Relaxed surfaces of Ta2CrO8 (Pnma)

Miller indices refer to the conventional cell with roughly a = 18.6 Å, b = 5.5 Å, c = 6.8 Å. A slab's termination, or an adsorbate's site, needn't be the most stable one. Unless it was free, the lattice is the bulk crystal's, which may come from another functional.

A (100) slab (4 Cr, 32 O and 8 Ta atoms), relaxed in r2SCAN:
44
Lattice="5.5228 0 0 0 6.8761 0 0 0 34.0886" pbc="T T F"
O 4.142 2.534 7.617
Cr 4.142 1.927 9.051
O 0.013 0.983 9.224
O 2.748 0.983 9.224
O 4.142 3.153 10.156
Ta 1.381 6.858 10.364
O 0.011 5.61 10.691
O 2.751 5.61 10.691
Ta 4.142 4.633 11.699
O 1.381 1.075 11.811
O 0.001 3.5 12.5
O 2.76 3.5 12.5
Ta 1.381 2.445 13.224
O 4.142 5.863 13.158
O 0.016 1.274 14.166
O 2.746 1.274 14.166
Ta 4.142 0.201 14.638
O 1.381 3.514 14.982
O 0.042 5.723 15.617
O 2.719 5.723 15.617
Cr 1.381 4.855 15.934
O 4.142 0.958 16.577
O 1.381 4.396 17.512
Cr 4.142 1.417 18.155
O 2.803 2.285 18.472
O 5.481 2.285 18.472
O 4.142 0.076 19.106
Ta 1.381 3.639 19.451
O 2.777 4.712 19.923
O 5.507 4.712 19.923
O 1.381 2.425 20.93
Ta 4.142 5.883 20.865
O 2.763 0.062 21.588
O 5.522 0.062 21.588
O 4.142 4.513 22.278
Ta 1.381 1.195 22.389
O 2.772 2.172 23.398
O 5.512 2.172 23.398
Ta 4.142 3.42 23.724
O 1.381 6.591 23.933
O 2.774 4.421 24.864
O 5.51 4.421 24.864
Cr 1.381 5.365 25.037
O 1.381 5.972 26.472
